Relaxed surfaces of HgSSeO7 (P21)

Miller indices refer to the conventional cell with roughly a = 5.2 Å, b = 8.7 Å, c = 7.5 Å, beta = 112.8°. A slab's termination, or an adsorbate's site, needn't be the most stable one. Unless it was free, the lattice is the bulk crystal's, which may come from another functional.

A (001) slab (4 Hg, 28 O, 4 S and 4 Se atoms), relaxed in r2SCAN:
40
Lattice="5.2004 0 0 0 8.8497 0 0 0 29.9044" pbc="T T F"
O 2.8 4.411 6.978
Se 2.336 3.883 8.394
O 0.744 3.781 8.696
O 3.071 2.502 8.956
O 2.997 5.217 9.511
Hg 4.753 2.455 10.303
S 2.814 5.214 11.095
O 3.296 0.701 11.37
O 1.381 5.217 11.355
O 1.101 8.477 11.409
O 1.28 2.059 11.512
O 3.458 6.48 11.468
O 3.503 4.049 11.616
S 1.919 0.755 11.793
Hg 0.106 6.654 12.746
O 1.928 0.831 13.41
O 0.026 4.585 13.996
O 1.911 7.002 14.124
O 4.263 8.327 14.079
Se 2.683 8.399 14.458
Se 4.901 3.974 15.446
O 0.473 2.577 15.78
O 3.321 3.902 15.825
O 2.358 0.16 15.909
O 0.456 5.256 16.494
Hg 2.278 2.229 17.158
S 0.466 5.18 18.112
O 4.082 8.474 18.288
O 4.126 2.055 18.436
O 1.104 6.484 18.393
O 1.003 0.793 18.549
O 1.283 4.052 18.495
O 4.288 5.126 18.534
S 4.771 0.789 18.809
Hg 2.832 6.88 19.601
O 4.588 0.793 20.394
O 4.514 6.927 20.948
O 1.64 8.206 21.208
Se 0.048 8.308 21.51
O 4.784 8.836 22.926

A (100) slab (6 Hg, 42 O, 6 S and 6 Se atoms), relaxed in r2SCAN with the first 24 atoms held:
60
Lattice="7.5887 0 0 0 8.8497 0 0 0 29.4425" pbc="T T F"
O 2.953 8.396 11.835
O 3.147 4.886 11.899
O 0.582 0.461 12.714
O 0.776 3.971 12.779
Se 2.132 4.753 13.165
Hg 6.834 2.267 13.287
O 5.172 0.588 13.644
O 5.019 6.995 13.594
O 5.305 3.845 13.987
O 1.914 6.148 13.967
O 2.874 3.556 14.305
S 5.08 8.205 14.393
S 4.308 3.78 15.049
O 6.513 7.981 15.137
O 7.474 1.723 15.475
O 4.083 8.269 15.456
O 4.368 2.57 15.849
O 4.216 5.013 15.798
Hg 2.553 6.692 16.155
Se 7.256 0.328 16.278
O 1.217 4.886 16.728
O 1.023 8.396 16.664
O 6.241 0.461 17.543
O 6.435 3.971 17.608
O 4.903 5.07 7.108
O 2.648 3.811 7.791
Se 3.883 4.807 8.29
O 6.979 7.403 8.502
O 7.273 0.961 8.831
Hg 1.212 2.649 8.858
O 7.017 4.032 9.099
O 3.375 6.062 9.189
S 7.042 8.482 9.422
O 4.637 3.658 9.529
S 6.064 3.941 10.202
O 0.895 8.151 10.222
O 6.024 8.526 10.467
O 1.962 1.803 10.804
O 5.995 5.2 10.93
O 6.232 2.771 11.039
Hg 4.443 6.821 11.231
Se 1.607 0.351 11.459
Se 0.192 4.776 17.983
Hg 4.944 2.396 18.212
O 3.155 7.196 18.403
O 3.393 0.775 18.512
O 7.425 6.228 18.639
O 3.363 4.101 18.976
O 0.904 3.726 19.22
S 3.324 8.366 19.24
O 4.75 8.083 19.914
S 2.345 4.057 20.02
O 6.013 1.637 20.254
O 2.371 8.456 20.343
O 2.115 5.386 20.612
Hg 0.587 7.074 20.584
O 2.409 2.978 20.941
Se 5.505 0.382 21.152
O 6.739 8.235 21.652
O 4.485 0.645 22.335

A (10-1) slab (6 Hg, 42 O, 6 S and 6 Se atoms), relaxed in r2SCAN with the first 38 atoms held:
60
Lattice="7.4392 0 0 0 8.8497 0 0 0 31.2034" pbc="T T F"
O 5.104 1.723 11.907
O 2.164 0.588 12.009
O 6.93 4.886 11.996
O 2.016 6.995 12.07
O 6.741 8.396 12.073
O 2.488 3.845 12.183
O 4.154 7.981 12.274
S 2.581 8.205 12.639
Se 5.46 0.328 12.659
S 2.419 3.78 13.639
Se 6.98 4.753 13.618
O 0.846 3.556 14.003
O 2.512 8.269 14.094
O 2.984 2.57 14.208
O 5.698 3.971 14.204
O 5.509 0.461 14.281
O 2.836 5.013 14.268
O 7.335 6.148 14.37
Hg 4.864 2.267 15.585
Hg 1.803 6.692 15.619
O 6.771 1.723 16.834
O 3.831 0.588 16.935
O 1.158 4.886 16.922
O 3.682 6.995 16.996
O 0.969 8.396 16.999
O 4.155 3.845 17.109
O 5.821 7.981 17.2
Se 7.126 0.328 17.586
S 4.247 8.205 17.565
Se 1.207 4.753 18.544
S 4.086 3.78 18.565
O 2.513 3.556 18.929
O 4.179 8.269 19.02
O 4.651 2.57 19.134
O 7.365 3.971 19.13
O 7.176 0.461 19.207
O 4.502 5.013 19.194
O 1.563 6.148 19.296
O 1.28 4.053 7.237
O 5.49 4.357 7.34
S 1.413 3.861 8.634
Se 5.943 4.594 8.838
O 2.089 2.567 8.984
O 6.515 6.158 9.079
O 7.369 3.543 9.258
O 1.937 4.958 9.436
O 4.94 4.168 10.037
Hg 3.46 2.419 10.611
Hg 0.46 6.537 10.638
Hg 6.207 2.112 20.566
Hg 3.207 6.844 20.592
O 1.726 8.593 21.167
O 4.73 0.533 21.768
O 6.737 7.967 21.945
O 0.151 1.733 22.124
O 4.577 6.992 22.22
Se 0.724 0.169 22.365
S 5.254 8.286 22.569
O 1.177 8.782 23.864
O 5.387 8.478 23.967

A (100) slab (10 Hg, 70 O, 10 S and 10 Se atoms), relaxed in r2SCAN with the first 40 atoms held:
100
Lattice="7.5887 0 0 0 8.8497 0 0 0 39.1007" pbc="T T F"
S 4.308 3.78 15.049
O 6.513 7.981 15.137
O 7.474 1.723 15.475
O 4.083 8.269 15.456
O 4.368 2.57 15.849
O 4.216 5.013 15.798
Hg 2.553 6.692 16.155
Se 7.256 0.328 16.278
O 1.217 4.886 16.728
O 1.023 8.396 16.664
O 6.241 0.461 17.543
O 6.435 3.971 17.608
Se 0.202 4.753 17.994
Hg 4.904 2.267 18.116
O 3.089 6.995 18.423
O 3.242 0.588 18.473
O 3.375 3.845 18.816
O 7.573 6.148 18.796
O 0.945 3.556 19.134
S 3.15 8.205 19.222
S 2.378 3.78 19.878
O 4.583 7.981 19.966
O 5.544 1.723 20.304
O 2.153 8.269 20.285
O 2.286 5.013 20.627
O 2.439 2.57 20.678
Hg 0.623 6.692 20.984
Se 5.326 0.328 21.107
O 6.682 8.396 21.493
O 6.876 4.886 21.557
O 4.311 0.461 22.373
O 4.505 3.971 22.437
Se 5.86 4.753 22.823
Hg 2.975 2.267 22.946
O 1.312 0.588 23.303
O 1.159 6.995 23.252
O 1.445 3.845 23.645
O 5.643 6.148 23.626
O 6.603 3.556 23.963
S 1.22 8.205 24.051
O 4.789 5.054 7.084
O 2.496 4.13 8.233
Se 3.88 4.992 8.378
O 6.926 7.396 8.7
O 7.52 0.916 9.042
O 7.107 4.003 9.234
O 3.663 6.364 9.233
O 4.7 3.807 9.605
S 7.108 8.491 9.584
Hg 1.336 2.911 9.735
S 6.089 3.979 10.311
O 0.894 7.966 10.459
O 6.088 8.644 10.636
O 2.443 1.398 10.768
O 6.18 2.77 11.117
O 6.113 5.21 11.078
Hg 4.636 6.983 11.232
Se 1.707 0.165 11.6
O 3.265 5.028 11.954
O 2.846 8.05 12.213
O 0.985 3.78 12.498
O 0.648 0.628 12.735
Se 2.175 4.722 13.103
Hg 6.832 2.347 13.322
O 5.181 0.594 13.649
O 5.031 7 13.59
O 5.332 3.872 14.011
O 1.673 5.958 14.022
O 2.911 3.531 14.271
S 5.083 8.206 14.392
S 0.445 3.781 24.709
O 2.617 7.956 24.829
O 3.855 1.533 25.079
O 0.196 8.296 25.09
O 0.497 2.575 25.511
O 0.347 5.019 25.452
Hg 6.284 6.772 25.779
Se 3.352 0.297 25.997
O 4.88 5.053 26.365
O 4.543 8.205 26.602
O 2.682 3.625 26.887
O 2.263 0.603 27.146
Se 3.821 4.589 27.5
Hg 0.892 2.558 27.869
O 7.004 0.786 28.022
O 6.937 7.195 27.984
O 3.085 5.823 28.332
O 7.029 4.219 28.464
O 4.634 3.541 28.641
S 7.027 8.404 28.79
Hg 4.192 7.336 29.366
S 6.009 4.066 29.516
O 0.828 8.232 29.495
O 1.864 1.939 29.868
O 6.01 8.428 29.866
O 5.597 5.341 30.058
O 6.191 2.971 30.401
Se 1.648 0.567 30.722
O 3.032 8.555 30.867
O 0.739 0.629 32.017

A (10-1) slab (10 Hg, 70 O, 10 S and 10 Se atoms), relaxed in r2SCAN with the first 38 atoms held:
100
Lattice="7.4392 0 0 0 8.8497 0 0 0 41.0556" pbc="T T F"
O 6.771 1.723 16.834
O 3.831 0.588 16.935
O 1.158 4.886 16.922
O 3.682 6.995 16.996
O 0.969 8.396 16.999
O 4.155 3.845 17.109
O 5.821 7.981 17.2
Se 7.126 0.328 17.586
S 4.247 8.205 17.565
Se 1.207 4.753 18.544
S 4.086 3.78 18.565
O 2.513 3.556 18.929
O 4.179 8.269 19.02
O 4.651 2.57 19.134
O 7.365 3.971 19.13
O 7.176 0.461 19.207
O 4.502 5.013 19.194
O 1.563 6.148 19.296
Hg 6.531 2.267 20.511
Hg 3.469 6.692 20.545
O 0.998 1.723 21.76
O 2.825 4.886 21.848
O 5.498 0.588 21.862
O 5.349 6.995 21.922
O 2.635 8.396 21.925
O 5.821 3.845 22.035
O 0.048 7.981 22.126
Se 1.354 0.328 22.512
S 5.914 8.205 22.491
S 5.753 3.78 23.491
Se 2.874 4.753 23.47
O 4.179 3.556 23.855
O 5.845 8.269 23.947
O 1.403 0.461 24.133
O 6.318 2.57 24.06
O 1.592 3.971 24.056
O 6.169 5.013 24.12
O 3.229 6.148 24.222
O 0.834 3.863 7.279
O 5.051 4.275 7.606
S 1.062 3.711 8.669
O 1.725 2.426 9.044
Se 5.645 4.554 9.048
O 6.285 6.091 9.219
O 7.043 3.462 9.402
O 1.662 4.826 9.395
O 4.71 4.22 10.34
Hg 3.227 2.492 10.599
Hg 0.323 6.426 10.709
O 2.126 0.529 11.708
O 5 1.688 11.75
O 6.655 8.379 11.871
O 1.971 6.945 11.971
O 6.863 4.77 12.222
O 4.084 7.942 12.158
O 2.313 3.894 12.275
Se 5.405 0.302 12.513
S 2.522 8.22 12.47
S 2.412 3.82 13.721
Se 7.011 4.8 13.829
O 2.392 8.353 13.907
O 5.466 0.464 14.13
O 3.023 2.591 14.203
O 0.888 3.628 14.259
O 2.923 5.034 14.324
O 0.004 6.273 14.385
O 5.773 4.156 14.633
Hg 4.874 2.24 15.568
Hg 1.87 6.734 15.614
Hg 0.691 2.309 25.442
Hg 5.126 6.665 25.488
O 4.227 8.581 26.422
O 7.077 0.609 26.731
O 2.557 1.848 26.671
O 1.672 8.053 26.796
O 4.534 4.889 26.926
O 6.978 7.015 26.853
O 0.168 3.929 27.149
Se 2.989 0.376 27.227
S 0.149 8.245 27.335
Se 4.595 4.727 28.543
S 0.039 3.795 28.586
O 3.138 0.345 28.834
O 0.247 8.319 28.781
O 5.916 3.517 28.898
O 0.589 2.52 29.085
O 3.345 3.954 29.184
O 0.435 4.954 29.348
O 5 6.113 29.306
Hg 2.238 2.001 30.346
Hg 6.773 6.917 30.457
O 5.29 8.644 30.716
O 0.899 0.401 31.66
O 2.957 7.886 31.654
O 3.715 1.666 31.837
Se 4.355 0.13 32.008
O 0.836 6.851 32.012
S 1.499 8.136 32.387
O 4.949 8.699 33.45
O 1.727 8.288 33.777

A (10-2) slab (6 Hg, 42 O, 6 S and 6 Se atoms), relaxed in r2SCAN with the first 26 atoms held:
60
Lattice="8.8497 0 0 0 10.353 0 0 0 26.4287" pbc="T T F"
O 3.971 7.861 10.86
S 8.205 0.995 10.966
O 0.461 7.991 11.018
S 3.78 0.661 11.923
O 4.886 4.018 11.871
O 8.396 4.148 12.029
O 2.57 10.247 12.154
O 8.269 0.363 12.279
O 5.013 10.349 12.278
Hg 2.267 7.938 12.471
O 1.723 5.667 12.662
O 3.556 1.872 12.992
Se 0.328 4.996 13.155
Se 4.753 3.203 13.274
O 7.981 6.328 13.437
O 6.148 2.533 13.766
Hg 6.692 0.262 13.958
O 3.845 7.837 14.149
O 0.588 8.204 14.151
O 6.995 8.306 14.275
O 3.971 4.052 14.4
S 8.205 7.538 14.506
O 0.461 4.181 14.557
O 4.886 0.209 15.411
S 3.78 7.204 15.462
O 8.396 0.338 15.569
O 3.876 4.915 7.173
O 4.832 7.614 8.299
O 8.578 8.059 8.385
S 3.837 4.309 8.454
O 2.598 3.474 8.654
O 5.034 3.565 8.857
Hg 2.244 1.407 9.014
O 1.779 9.654 9.241
O 3.576 5.441 9.582
Se 0.374 8.829 9.607
Se 4.71 6.935 9.729
O 8.002 10.177 9.89
O 6.109 6.268 10.308
Hg 6.67 4.093 10.455
O 3.879 1.304 10.624
O 0.574 1.707 10.636
O 7.004 1.798 10.734
O 2.58 6.402 15.695
O 4.999 6.493 15.793
O 8.304 6.896 15.805
Hg 2.245 4.107 15.974
O 1.684 1.932 16.121
O 3.577 8.376 16.539
Se 0.285 1.265 16.7
O 8.001 2.759 16.847
Se 4.799 9.724 16.822
O 6.203 8.899 17.188
Hg 6.669 6.793 17.414
O 0.609 4.635 17.572
O 7.023 4.726 17.775
O 4.153 0.141 18.044
S 8.262 3.891 17.974
O 0.407 0.586 18.13
O 8.301 3.285 19.256

A (10-2) slab (10 Hg, 70 O, 10 S and 10 Se atoms), relaxed in r2SCAN with the first 40 atoms held:
100
Lattice="8.8497 0 0 0 10.353 0 0 0 33.5081" pbc="T T F"
Se 4.753 3.203 13.274
O 7.981 6.328 13.437
O 6.148 2.533 13.766
Hg 6.692 0.262 13.958
O 3.845 7.837 14.149
O 0.588 8.204 14.151
O 6.995 8.306 14.275
O 3.971 4.052 14.4
S 8.205 7.538 14.506
O 0.461 4.181 14.557
O 4.886 0.209 15.411
S 3.78 7.204 15.462
O 8.396 0.338 15.569
O 2.57 6.437 15.694
O 5.013 6.539 15.818
O 8.269 6.906 15.819
Hg 2.267 4.128 16.011
O 1.723 1.857 16.202
O 3.556 8.415 16.532
Se 0.328 1.187 16.694
Se 4.753 9.746 16.814
O 7.981 2.518 16.977
O 6.148 9.076 17.306
Hg 6.692 6.805 17.498
O 3.845 4.027 17.689
O 0.588 4.394 17.69
O 6.995 4.496 17.814
O 3.971 0.242 17.939
S 8.205 3.729 18.046
O 0.461 0.372 18.097
S 3.78 3.395 19.002
O 4.886 6.752 18.951
O 8.396 6.882 19.108
O 2.57 2.627 19.234
O 5.013 2.729 19.357
O 8.269 3.096 19.359
Hg 2.267 0.318 19.55
O 1.723 8.4 19.742
O 3.556 4.605 20.071
Se 0.328 7.73 20.234
O 4.157 4.949 6.966
O 2.631 3.383 8.011
S 3.931 4.155 8.118
O 8.803 8.379 8.147
O 4.994 3.28 8.582
O 4.331 7.708 8.646
Hg 2.387 1.523 8.872
O 2.015 9.847 9.208
O 3.553 5.121 9.363
Se 0.566 9.052 9.441
O 6.147 5.982 9.681
Se 4.593 6.591 9.742
O 8.179 0.006 9.782
Hg 6.62 3.996 10.343
O 0.66 1.903 10.616
O 7.06 1.887 10.635
O 3.942 1.298 10.681
O 0.678 8.14 10.783
S 8.31 1.156 10.912
O 4.128 6.886 11.265
O 4.821 3.971 11.854
S 3.835 0.633 11.964
O 8.343 4.162 12.035
O 2.618 10.208 12.147
O 8.302 0.498 12.202
O 5.048 10.269 12.321
Hg 2.323 7.912 12.424
O 1.691 5.666 12.627
O 3.6 1.803 13.061
Se 0.309 4.99 13.149
Se 4.734 5.944 20.359
O 8.025 9.13 20.448
O 6.116 5.267 20.882
Hg 6.747 3.021 21.084
O 0.623 0.664 21.188
O 3.877 0.082 21.306
O 7.043 0.725 21.361
O 3.918 6.771 21.473
S 8.26 10.3 21.544
O 0.396 6.962 21.654
O 8.553 4.047 22.243
S 3.885 9.777 22.596
O 5.103 2.793 22.725
O 8.367 9.635 22.827
O 2.635 9.046 22.873
O 5.085 9.03 22.892
Hg 2.195 6.937 23.165
O 3.754 0.574 23.726
Se 0.168 4.342 23.766
O 1.722 4.952 23.827
Se 4.991 1.881 24.067
O 7.978 5.812 24.145
O 6.439 1.086 24.3
Hg 6.812 9.411 24.636
O 8.756 3.225 24.862
O 0.569 7.653 24.926
O 4.378 2.554 25.361
S 8.356 6.778 25.39
O 7.055 7.55 25.497
O 8.582 5.984 26.543

A (101) slab (6 Hg, 42 O, 6 S and 6 Se atoms), relaxed in r2SCAN with the first 28 atoms held:
60
Lattice="8.8497 0 0 0 10.6735 0 0 0 28.0163" pbc="T T F"
O 2.57 9.521 11.433
Se 4.753 3.534 11.461
O 7.981 7.286 11.769
O 6.148 4.091 12.078
O 1.723 6.582 12.505
O 3.556 3.387 12.814
O 6.995 1.153 13.15
Se 0.328 7.14 13.122
O 0.588 1.04 13.264
O 3.845 1.075 13.629
Hg 2.267 10.069 13.698
O 0.461 8.618 13.792
S 8.205 1.46 13.89
O 3.971 8.474 13.937
S 3.78 2.445 14.126
O 8.396 6.106 14.08
O 4.886 5.962 14.225
Hg 6.692 4.511 14.318
O 8.269 2.83 14.387
O 5.013 2.866 14.752
O 2.57 2.753 14.866
Se 4.753 7.44 14.894
O 7.981 0.519 15.202
O 6.148 7.997 15.512
O 1.723 10.488 15.938
O 3.556 7.293 16.247
Se 0.328 0.372 16.556
O 6.995 5.059 16.583
O 4.702 9.817 7.118
O 4.382 1.829 7.778
Se 4.919 0.37 8.103
O 6.4 0.322 8.859
O 7.171 7.886 9.6
O 3.667 10.645 9.621
O 3.827 8.253 9.774
O 0.732 7.535 9.881
S 8.343 8.124 10.367
O 3.902 4.568 10.52
Hg 2.844 6.544 10.587
S 3.783 9.495 10.609
O 4.931 2.075 10.819
O 8.542 9.51 10.835
Hg 6.781 0.338 11.007
O 4.99 9.611 11.42
O 0.565 4.969 16.596
Hg 2.356 3.568 17.009
O 0.506 1.831 17.198
O 4.117 5.07 17.181
S 8.208 5.084 17.407
Hg 7.269 8.035 17.429
O 8.327 10.011 17.497
S 3.918 6.455 17.649
O 5.157 7.044 18.135
O 8.251 6.327 18.243
O 8.091 3.934 18.395
O 2.746 6.693 18.416
O 1.975 3.584 19.158
Se 0.494 3.536 19.914
O 8.807 2.077 20.239
O 0.277 4.763 20.898

A (101) slab (10 Hg, 70 O, 10 S and 10 Se atoms), relaxed in r2SCAN with the first 40 atoms held:
100
Lattice="8.8497 0 0 0 10.6735 0 0 0 34.8831" pbc="T T F"
S 3.78 2.445 14.126
O 8.396 6.106 14.08
O 4.886 5.962 14.225
Hg 6.692 4.511 14.318
O 8.269 2.83 14.387
O 5.013 2.866 14.752
O 2.57 2.753 14.866
Se 4.753 7.44 14.894
O 7.981 0.519 15.202
O 6.148 7.997 15.512
O 1.723 10.488 15.938
O 3.556 7.293 16.247
Se 0.328 0.372 16.556
O 6.995 5.059 16.583
O 0.588 4.946 16.697
Hg 2.267 3.301 17.131
O 3.845 4.981 17.063
O 0.461 1.85 17.225
S 8.205 5.366 17.324
O 3.971 1.706 17.37
O 8.396 10.011 17.513
S 3.78 6.351 17.559
O 4.886 9.868 17.658
O 8.269 6.736 17.82
Hg 6.692 8.417 17.752
O 5.013 6.772 18.186
Se 4.753 0.672 18.328
O 2.57 6.659 18.3
O 7.981 4.425 18.636
O 6.148 1.229 18.945
O 1.723 3.721 19.372
O 3.556 0.526 19.681
Se 0.328 4.278 19.989
O 6.995 8.964 20.017
O 0.588 8.851 20.131
O 3.845 8.887 20.496
Hg 2.267 7.207 20.565
O 0.461 5.756 20.658
O 3.971 5.612 20.804
S 8.205 9.272 20.757
O 4.804 1.307 7.285
O 5.704 9.338 7.291
Se 5.551 0.088 7.973
O 6.899 0.567 8.839
O 4.213 10.461 9.434
O 7.446 8.199 9.609
O 0.992 7.775 9.968
O 4.226 8.11 10.021
S 8.599 8.353 10.42
O 3.909 4.641 10.578
S 4.208 9.502 10.612
O 5.023 2.154 10.813
Hg 7.002 0.605 10.966
Hg 3.03 6.818 11.119
O 8.767 9.647 11.086
O 2.942 9.73 11.31
Se 4.774 3.604 11.465
O 5.37 9.686 11.466
O 8.156 7.31 11.751
O 6.129 4.249 12.109
O 1.657 6.048 12.507
O 3.562 3.368 12.825
O 7.034 1.159 13.115
Se 0.398 6.996 13.056
O 0.61 1.049 13.269
Hg 2.328 10.106 13.569
O 3.864 1.063 13.657
O 0.863 8.396 13.746
S 8.231 1.462 13.905
O 3.966 8.431 13.893
O 8.391 3.287 20.99
S 3.806 10.256 20.978
O 5.288 3.322 21.137
O 8.289 10.655 21.226
Hg 6.753 1.611 21.314
O 5.035 10.669 21.614
Se 4.823 4.722 21.827
O 2.609 10.559 21.768
O 7.987 8.35 22.058
O 6.082 5.67 22.376
O 1.705 7.468 22.774
O 3.731 4.408 23.132
O 0.945 2.031 23.417
Se 0.349 8.114 23.418
O 7.367 1.987 23.573
O 4.342 2.07 23.797
Hg 7.455 4.9 23.764
Hg 2.578 0.439 23.917
O 0.598 9.564 24.07
S 8.633 2.216 24.271
O 8.334 7.077 24.305
S 4.174 3.365 24.463
O 8.651 3.608 24.862
O 5.417 3.943 24.915
O 3.021 3.519 25.274
O 8.638 1.256 25.449
O 2.475 0.477 26.044
Se 1.126 0.956 26.91
O 1.279 2.38 27.592
O 0.379 10.411 27.598
